Relaxed structures from a DFT study of one Pt atom on free-standing monolayer 1H-MoTe2 with one Te vacancy in the upper face

They can include metastable forms and reference structures, such as a clean host or a free molecule. Learned potentials proposed many of the starting structures, and made any amorphous part.

A slab (Mo21PtTe41), relaxed in r2SCAN+rVV10:
63
Lattice="15.928 3.0653 0 -10.6187 12.2614 0 0 0 18" pbc="T T F"
Te 5.311 15.301 6.507
Te 8.87 3.049 6.743
Te 12.437 3.078 6.715
Te 5.306 9.144 6.738
Te -5.315 9.151 6.714
Te -1.778 9.154 6.738
Te 1.776 9.156 6.739
Te 8.843 9.163 6.742
Te -0.003 12.224 6.713
Te 3.579 12.238 6.668
Te 7.036 12.231 6.678
Te -7.124 12.269 6.71
Te -3.56 12.25 6.73
Te -1.736 3.006 6.845
Te 5.306 3.047 6.756
Te -3.534 6.079 6.762
Te 3.529 6.079 6.772
Te 7.069 6.099 6.761
Te 10.62 6.11 6.756
Te 1.737 3 6.851
Te 0 6.048 6.862
Mo 5.304 13.413 8.404
Mo 1.611 0.819 8.476
Mo 14.324 3.897 8.475
Mo 7.099 4.047 8.549
Mo 10.654 4.063 8.538
Mo -5.315 7.117 8.539
Mo 8.837 7.127 8.55
Mo -7.121 10.195 8.465
Mo -3.562 10.205 8.513
Mo 0.003 10.189 8.524
Mo 3.558 10.224 8.507
Mo 7.059 10.208 8.514
Mo -5.343 13.26 8.531
Mo -1.766 13.257 8.52
Mo 1.81 13.26 8.462
Mo 3.569 4.047 8.579
Mo -1.811 7.142 8.569
Mo 1.808 7.147 8.575
Mo 5.293 7.113 8.561
Mo 12.356 7.113 8.572
Mo -0.001 4.014 8.671
Te 8.89 3.022 10.332
Te 12.493 2.979 10.288
Te 7.075 6.097 10.347
Te -5.355 9.187 10.293
Te -1.802 9.223 10.327
Te 1.804 9.239 10.33
Te 5.303 9.194 10.324
Te 8.821 9.198 10.328
Te -7.174 12.172 10.295
Te -3.557 12.24 10.313
Te 0.037 12.251 10.29
Te 3.615 12.348 10.261
Te 6.998 12.34 10.255
Te -1.889 2.805 10.382
Te 1.887 2.795 10.38
Te 5.345 3.016 10.357
Te -3.557 6.094 10.362
Te 3.535 6.085 10.378
Te 10.586 6.09 10.358
Te -0.003 6.332 10.44
Pt 0.002 4.058 11.493

A slab (Mo21PtTe41), relaxed in r2SCAN+rVV10:
63
Lattice="15.928 3.0653 0 -10.6187 12.2614 0 0 0 18" pbc="T T F"
Pt 5.304 13.208 6.53
Te 0 0.225 7.499
Te 3.336 12.142 7.673
Te 7.272 12.145 7.676
Te -1.81 3.066 7.82
Te 1.808 3.066 7.824
Te 12.39 3.116 7.776
Te -0.006 6.121 7.848
Te 1.746 9.149 7.845
Te -5.251 9.194 7.823
Te 5.308 9.17 7.82
Te -7.083 12.314 7.772
Te -0.067 12.261 7.824
Te 5.324 3.082 7.868
Te 8.849 3.08 7.876
Te -3.538 6.127 7.862
Te 3.541 6.122 7.873
Te 7.082 6.129 7.891
Te 10.61 6.14 7.865
Te -1.765 9.187 7.858
Te 8.869 9.157 7.855
Te -3.554 12.271 7.86
Mo 5.303 13.441 9.323
Mo 1.644 0.933 9.499
Mo 14.285 4.001 9.498
Mo -7.07 10.271 9.543
Mo 1.754 13.334 9.544
Mo 5.275 1.033 9.637
Mo -0.004 4.04 9.601
Mo 10.654 4.101 9.642
Mo -5.315 7.162 9.644
Mo 0.007 10.225 9.637
Mo 3.552 10.206 9.595
Mo 7.059 10.21 9.602
Mo 3.544 4.071 9.66
Mo 7.083 4.086 9.682
Mo -1.766 7.14 9.656
Mo 1.759 7.132 9.661
Mo 12.384 7.14 9.655
Mo 5.3 7.165 9.663
Mo 8.858 7.152 9.681
Mo -3.535 10.222 9.651
Mo -1.783 13.289 9.657
Te 3.645 12.416 11.232
Te 6.96 12.425 11.23
Te -1.715 2.932 11.375
Te 1.711 2.928 11.373
Te 12.531 3.061 11.363
Te -3.542 6.126 11.447
Te -0.006 6.071 11.434
Te -5.36 9.233 11.408
Te -1.76 9.2 11.442
Te 1.791 9.218 11.426
Te 5.302 9.24 11.431
Te 8.823 9.241 11.44
Te -7.218 12.257 11.365
Te -3.569 12.268 11.444
Te 0.046 12.293 11.408
Te 5.298 3.048 11.467
Te 8.889 3.068 11.456
Te 3.526 6.115 11.461
Te 7.071 6.141 11.47
Te 10.638 6.121 11.47

A slab (Mo21PtTe41), relaxed in r2SCAN+rVV10:
63
Lattice="15.928 3.0653 0 -10.6187 12.2614 0 0 0 18" pbc="T T F"
Pt -8.69 11.145 6.341
Te 15.918 3.068 7.748
Te -1.795 3.037 8.002
Te 1.776 3.017 7.997
Te 12.407 3.104 8.009
Te -3.551 6.129 8.041
Te -0.002 6.125 8.028
Te -5.323 9.205 8.014
Te -1.774 9.2 8.041
Te 1.781 9.199 8.047
Te -7.111 12.313 7.986
Te -3.533 12.274 8.041
Te 0.008 12.27 8.027
Te 3.58 12.273 7.992
Te 7.012 12.265 7.992
Te 5.326 3.081 8.053
Te 8.855 3.077 8.059
Te 3.535 6.106 8.057
Te 7.076 6.135 8.075
Te 10.606 6.138 8.052
Te 5.298 9.169 8.052
Te 8.838 9.192 8.052
Mo 1.592 0.93 9.712
Mo 14.296 4.017 9.725
Mo 5.285 13.479 9.713
Mo 5.319 1.046 9.837
Mo -0.005 4.035 9.781
Mo 3.522 4.041 9.835
Mo 10.643 4.098 9.839
Mo -1.773 7.144 9.828
Mo 1.765 7.141 9.838
Mo 12.389 7.138 9.83
Mo -5.324 7.169 9.833
Mo -7.117 10.241 9.774
Mo -3.559 10.226 9.826
Mo 0.008 10.23 9.83
Mo 3.561 10.247 9.828
Mo 7.052 10.199 9.843
Mo -1.756 13.286 9.839
Mo 1.817 13.31 9.781
Mo 7.085 4.091 9.864
Mo 5.289 7.141 9.863
Mo 8.852 7.163 9.862
Te -7.207 12.276 11.546
Te 6.993 12.371 11.542
Te 1.691 2.929 11.573
Te -1.719 2.957 11.574
Te 8.881 3.061 11.644
Te 12.524 3.079 11.572
Te -3.542 6.126 11.623
Te -0.009 6.079 11.604
Te 3.507 6.089 11.64
Te 10.637 6.13 11.648
Te -5.36 9.23 11.603
Te -1.774 9.201 11.615
Te 1.78 9.211 11.621
Te 8.837 9.226 11.646
Te -3.545 12.265 11.631
Te 0.052 12.288 11.607
Te 3.609 12.384 11.577
Te 5.3 3.057 11.652
Te 7.076 6.137 11.659
Te 5.292 9.204 11.651

A slab (Mo21PtTe41), relaxed in r2SCAN+rVV10:
63
Lattice="15.928 3.0653 0 -10.6187 12.2614 0 0 0 18" pbc="T T F"
Pt 3.381 14.2 6.339
Te -10.603 12.262 7.749
Te -1.772 3.019 7.991
Te 1.803 3.024 8.006
Te 12.436 3.114 7.991
Te -3.533 6.114 8.045
Te 0.012 6.113 8.026
Te -5.304 9.193 8.028
Te -1.754 9.191 8.04
Te 1.787 9.176 8.038
Te -7.081 12.289 8
Te -3.526 12.265 8.04
Te 0.024 12.264 8.014
Te 3.612 12.257 7.989
Te 7.043 12.273 7.998
Te 5.331 3.064 8.054
Te 8.861 3.07 8.052
Te 3.556 6.111 8.059
Te 7.093 6.123 8.074
Te 10.609 6.147 8.052
Te 5.325 9.164 8.053
Te 8.839 9.205 8.057
Mo 1.65 0.931 9.722
Mo 14.349 4.006 9.712
Mo 5.33 13.477 9.714
Mo 0.008 4.025 9.78
Mo 3.544 4.054 9.839
Mo 10.627 4.112 9.843
Mo -1.755 7.134 9.828
Mo 1.775 7.133 9.838
Mo 12.411 7.116 9.827
Mo -5.307 7.154 9.838
Mo -7.113 10.24 9.78
Mo -3.535 10.219 9.827
Mo 0.029 10.224 9.825
Mo 3.565 10.189 9.837
Mo 7.057 10.248 9.835
Mo -5.313 13.281 9.83
Mo -1.74 13.281 9.833
Mo 1.819 13.299 9.775
Mo 7.096 4.073 9.862
Mo 5.319 7.136 9.864
Mo 8.856 7.168 9.863
Te 12.538 3.078 11.543
Te 3.626 12.357 11.544
Te -1.691 2.94 11.576
Te 1.721 2.933 11.571
Te 5.309 3.042 11.647
Te 8.891 3.054 11.645
Te -3.522 6.108 11.621
Te 0.007 6.065 11.605
Te 3.529 6.097 11.643
Te 10.643 6.135 11.65
Te -5.34 9.223 11.603
Te -1.753 9.191 11.614
Te 1.785 9.192 11.631
Te 8.838 9.237 11.64
Te -7.19 12.263 11.573
Te -3.532 12.258 11.623
Te 0.064 12.281 11.602
Te 7.011 12.389 11.574
Te 7.095 6.122 11.661
Te 5.316 9.199 11.651

A slab (Mo21PtTe41), relaxed in r2SCAN+rVV10:
63
Lattice="15.928 3.0653 0 -10.6187 12.2614 0 0 0 18" pbc="T T F"
Pt -0.001 2.229 6.34
Te 5.31 15.319 7.751
Te -1.8 3.013 7.985
Te 1.798 3.006 7.99
Te 12.424 3.096 7.996
Te -3.556 6.131 8.042
Te -0.003 6.115 8.015
Te -5.322 9.2 8.028
Te -1.773 9.191 8.042
Te 1.775 9.189 8.042
Te -7.109 12.291 7.992
Te -3.549 12.271 8.047
Te 0.003 12.264 8.029
Te 3.575 12.255 8.003
Te 7.034 12.26 8.011
Te 5.336 3.071 8.053
Te 8.87 3.075 8.057
Te 3.547 6.125 8.053
Te 7.074 6.128 8.075
Te 10.595 6.139 8.055
Te 5.307 9.184 8.054
Te 8.833 9.197 8.06
Mo 1.612 0.904 9.713
Mo 14.322 3.981 9.712
Mo 5.299 13.44 9.727
Mo 5.273 1.027 9.829
Mo -0.003 4.041 9.774
Mo 3.566 4.075 9.843
Mo 10.664 4.096 9.836
Mo -1.77 7.132 9.827
Mo 1.762 7.134 9.834
Mo 12.362 7.15 9.839
Mo -5.321 7.163 9.841
Mo -7.127 10.247 9.783
Mo -3.554 10.22 9.83
Mo 0.007 10.22 9.829
Mo 3.55 10.228 9.832
Mo 7.056 10.235 9.84
Mo -1.761 13.287 9.839
Mo 1.815 13.307 9.781
Mo 7.098 4.078 9.864
Mo 5.296 7.151 9.863
Mo 8.84 7.158 9.865
Te -1.72 2.948 11.546
Te 1.715 2.936 11.542
Te 8.899 3.06 11.641
Te 12.543 3.067 11.574
Te -3.542 6.125 11.633
Te -0.006 6.07 11.603
Te 3.517 6.106 11.646
Te -5.359 9.229 11.608
Te -1.773 9.19 11.616
Te 1.773 9.197 11.624
Te 5.298 9.213 11.649
Te 8.834 9.228 11.645
Te -7.221 12.262 11.578
Te -3.559 12.265 11.622
Te 0.047 12.281 11.604
Te 3.605 12.361 11.575
Te 6.998 12.373 11.574
Te 5.309 3.048 11.651
Te 7.073 6.127 11.66
Te 10.628 6.128 11.652

A slab (Mo21PtTe41), relaxed in r2SCAN+rVV10:
63
Lattice="15.928 3.0653 0 -10.6187 12.2614 0 0 0 18" pbc="T T F"
Te -0.002 0 7.187
Te -1.785 3.066 7.16
Te 1.783 3.063 7.16
Te 8.845 3.068 7.221
Te 12.382 3.081 7.161
Te -3.543 6.136 7.216
Te 3.541 6.133 7.221
Te 7.078 6.131 7.231
Te -1.771 9.197 7.217
Te 1.765 9.193 7.216
Te 8.847 9.194 7.221
Te 3.545 12.25 7.16
Te -7.074 12.274 7.159
Te -3.536 12.262 7.216
Te 7.067 12.25 7.161
Te 5.306 3.062 7.265
Te -0.003 6.118 7.261
Te 10.621 6.132 7.265
Te -5.322 9.204 7.261
Te 5.306 9.2 7.265
Te 0.011 12.268 7.261
Mo 1.809 1.043 8.949
Mo 14.118 4.112 8.949
Mo 5.305 13.238 8.949
Mo -0.001 4.001 8.998
Mo 10.635 4.042 9.02
Mo -3.492 4.102 9.019
Mo 3.489 4.095 9.02
Mo 7.103 4.099 9.034
Mo -5.314 7.121 9.027
Mo 5.305 7.126 9.034
Mo -1.802 7.165 9.025
Mo 1.798 7.166 9.026
Mo 8.825 7.169 9.034
Mo -3.515 10.239 9.025
Mo 0.004 10.186 9.025
Mo -7.157 10.261 8.998
Mo 3.501 10.254 9.018
Mo 7.109 10.256 9.02
Mo -5.323 13.234 9.018
Mo -1.797 13.303 9.027
Mo 1.843 13.329 8.998
Pt -0.001 0.001 10.515
Te -1.742 3.01 10.814
Te 1.739 3.004 10.813
Te 5.294 3.054 10.789
Te 8.86 3.065 10.836
Te 12.455 3.072 10.814
Te -3.538 6.127 10.833
Te -0.003 6.094 10.774
Te 3.531 6.121 10.835
Te 7.078 6.131 10.841
Te 10.635 6.125 10.79
Te -5.342 9.216 10.774
Te -1.771 9.197 10.832
Te 1.771 9.201 10.833
Te 5.304 9.215 10.79
Te 8.842 9.208 10.836
Te -7.145 12.264 10.814
Te -3.546 12.262 10.833
Te 0.031 12.279 10.774
Te 3.572 12.316 10.814
Te 7.038 12.318 10.813

A slab (Mo21PtTe41), relaxed in r2SCAN+rVV10:
63
Lattice="15.928 3.0653 0 -10.6187 12.2614 0 0 0 18" pbc="T T F"
Te -1.757 3.258 7.029
Te 0.024 0.235 7.06
Te 1.845 3.182 7.142
Te 0.045 6.166 7.249
Te -5.192 9.14 7.192
Te -0.157 12.161 7.176
Te 3.408 12.162 7.219
Te 8.873 3.035 7.297
Te 12.419 2.954 7.284
Te 5.345 3.079 7.281
Te -3.527 6.136 7.26
Te 7.126 6.122 7.305
Te 10.662 6.086 7.268
Te 3.592 6.163 7.275
Te 8.929 9.14 7.251
Te -1.764 9.155 7.262
Te 1.732 9.177 7.251
Te 5.325 9.196 7.281
Te 7.214 12.147 7.277
Te -3.56 12.238 7.289
Te -7.019 12.265 7.258
Mo 1.76 1.216 8.934
Mo 14.189 4.429 8.855
Mo -3.474 4.069 9.024
Mo 0.031 4.07 8.983
Mo -6.845 10.126 9.033
Pt 6.375 13.98 8.966
Mo 3.902 14.138 8.971
Mo 5.313 1.037 9.069
Mo 3.545 4.112 9.056
Mo 7.114 4.074 9.09
Mo 10.676 4.052 9.058
Mo -1.748 7.123 9.056
Mo 8.928 7.136 9.084
Mo -5.277 7.159 9.069
Mo 1.799 7.164 9.065
Mo 5.348 7.158 9.083
Mo 3.487 10.132 9.07
Mo 7.164 10.11 9.054
Mo -3.52 10.16 9.072
Mo -0.038 10.197 9.076
Mo 1.501 13.009 9.054
Mo -1.777 13.23 9.084
Te 12.621 2.987 10.718
Te 1.757 3.071 10.843
Te -3.509 6.092 10.844
Te 0.035 6.091 10.823
Te 3.476 12.215 10.847
Te -7.168 12.275 10.762
Te 7.124 12.272 10.751
Te 8.908 3.039 10.865
Te -1.677 3.074 10.86
Te 5.312 3.069 10.869
Te 3.57 6.136 10.868
Te 7.127 6.126 10.875
Te 10.714 6.088 10.852
Te -1.766 9.136 10.876
Te -5.229 9.157 10.925
Te 1.738 9.17 10.89
Te 5.329 9.213 10.859
Te 8.915 9.175 10.895
Te -3.58 12.233 10.865
Te -0.127 12.17 10.971

A slab (Mo21PtTe41), relaxed in r2SCAN+rVV10:
63
Lattice="15.928 3.0653 0 -10.6187 12.2614 0 0 0 18" pbc="T T F"
Te -0.055 0.278 6.95
Te -1.77 3.296 7.138
Te 1.81 3.189 7.244
Te -5.177 9.12 7.25
Te 7.31 11.981 7.151
Te 0.028 6.208 7.315
Te 5.312 9.112 7.312
Te 8.939 9.082 7.335
Te -0.128 12.187 7.271
Te 3.445 12.163 7.271
Te 5.314 3.042 7.384
Te 8.87 3.027 7.405
Te 12.464 3 7.397
Te -3.528 6.133 7.364
Te 3.573 6.114 7.395
Te 7.121 6.082 7.413
Te 10.67 6.06 7.358
Te -1.772 9.181 7.364
Te 1.75 9.189 7.377
Te -3.581 12.236 7.4
Te -7.142 12.254 7.378
Pt -9.368 10.985 8.607
Mo 14.336 4.457 8.928
Mo 4.018 14.165 8.972
Mo 1.487 1.31 9.064
Mo -3.489 4.053 9.127
Mo 0.017 4.144 9.075
Mo -5.285 7.162 9.148
Mo 7.111 10.022 9.088
Mo -6.852 10.062 9.07
Mo 3.594 10.152 9.124
Mo 1.583 13.033 9.123
Mo 5.271 1.026 9.178
Mo 3.525 4.044 9.175
Mo 7.082 4.032 9.197
Mo 10.677 4.053 9.165
Mo -1.746 7.14 9.151
Mo 1.767 7.145 9.16
Mo 5.336 7.135 9.179
Mo 8.947 7.09 9.181
Mo -3.554 10.16 9.17
Mo -0.041 10.232 9.166
Mo -1.764 13.225 9.183
Te 6.971 12.295 10.534
Te 12.697 3.018 10.756
Te -7.293 12.262 10.792
Te -1.659 3.085 10.95
Te -3.521 6.098 10.928
Te 0.015 6.135 10.945
Te 1.789 9.208 10.927
Te 3.583 12.268 10.882
Te 5.288 3.028 10.995
Te 8.909 3.024 10.969
Te 1.686 3.097 10.992
Te 3.548 6.109 10.956
Te 7.123 6.098 10.965
Te 10.717 6.069 10.973
Te -5.277 9.154 11.018
Te -1.771 9.164 10.964
Te 5.335 9.179 10.959
Te 8.884 9.164 10.951
Te -3.594 12.229 10.958
Te -0.068 12.203 11.05
